Relaxed structures: P63/mmc Ta2AlC(0001) on P6/mmm TaB2(0001)

1 cell of Ta2AlC(0001) on 1 of TaB2(0001), with [2-1-10] along [11-20]; the film is strained by +0.5% and +0.5% in the plane and +0.1% along its normal. The learned potential PET-MAD placed the film on the substrate, for up to three pairs of terminations. DFT then relaxed up to 6 Å on each side of the interface, with the rest of the substrate held and the rest of the film rigid, and the same atoms of each slab alone.

The interface (2 Al, 8 B, 2 C and 8 Ta atoms), relaxed in r2SCAN+rVV10:
20
Lattice="3.082 0 0 -1.541 2.6691 0 0 0 40.32" pbc="T T F"
B 1.542 0.887 7.418
B 0.002 1.778 7.418
Ta 1.541 2.667 9.047
B 1.54 0.89 10.683
B 0 1.779 10.683
Ta 0 0 12.324
B 1.541 0.89 13.979
B 0 1.779 13.979
Ta -1.537 2.667 15.624
B 1.542 0.889 17.305
B 0 1.779 17.273
Ta 3.081 0 18.854
Ta 0.02 1.766 21.277
C 1.556 0.879 22.514
Ta -1.528 2.659 23.777
Al 0.023 1.764 25.999
Ta -1.518 2.654 28.225
C 1.565 0.875 29.487
Ta 0.021 1.765 30.732
Al -1.517 2.649 32.952

The slab of P6/mmm TaB2(0001) alone (8 B and 4 Ta atoms), relaxed in r2SCAN+rVV10:
12
Lattice="3.082 0 0 -1.541 2.6691 0 0 0 25.6" pbc="T T F"
B 1.542 0.887 7.087
B 0.002 1.778 7.087
Ta 1.541 2.667 8.716
B 1.54 0.89 10.352
B 0 1.779 10.352
Ta 0 0 11.993
B 1.541 0.89 13.648
B 0 1.779 13.648
Ta 0 0 15.3
B 1.54 0.89 16.964
B 0.001 1.779 16.964
Ta 0 0 18.465

The strained slab of P63/mmc Ta2AlC(0001) alone (2 Al, 2 C and 4 Ta atoms), relaxed in r2SCAN+rVV10:
8
Lattice="3.082 0 0 -1.541 2.6691 0 0 0 25.6" pbc="T T F"
Ta 0.026 1.757 6.993
C 1.551 0.876 8.193
Ta 1.539 2.663 9.458
Al 0.01 1.766 11.689
Ta -1.531 2.655 13.916
C 1.552 0.876 15.177
Ta 0.008 1.766 16.423
Al 1.552 2.65 18.642

The interface (2 Al, 8 B, 2 C and 8 Ta atoms), relaxed in r2SCAN+rVV10:
20
Lattice="3.082 0 0 -1.541 2.6691 0 0 0 38.4" pbc="T T F"
Ta 1.539 2.668 6.79
B 1.54 0.89 8.342
B -0.002 1.778 8.342
Ta 1.541 2.668 10.008
B 1.541 0.89 11.664
B 0 1.779 11.664
Ta 0 0 13.32
B 1.539 0.891 14.963
B -0.004 1.782 14.979
Ta 3.075 0.004 16.616
B 1.539 0.891 18.294
B -0.009 1.785 18.264
Ta 3.079 0.002 19.94
C 0.005 1.777 21.274
Ta 1.569 0.874 22.518
Al -1.519 2.657 24.722
Ta 1.563 0.877 26.948
C 0.023 1.767 28.209
Ta -1.52 2.658 29.455
Al 1.564 0.872 31.674
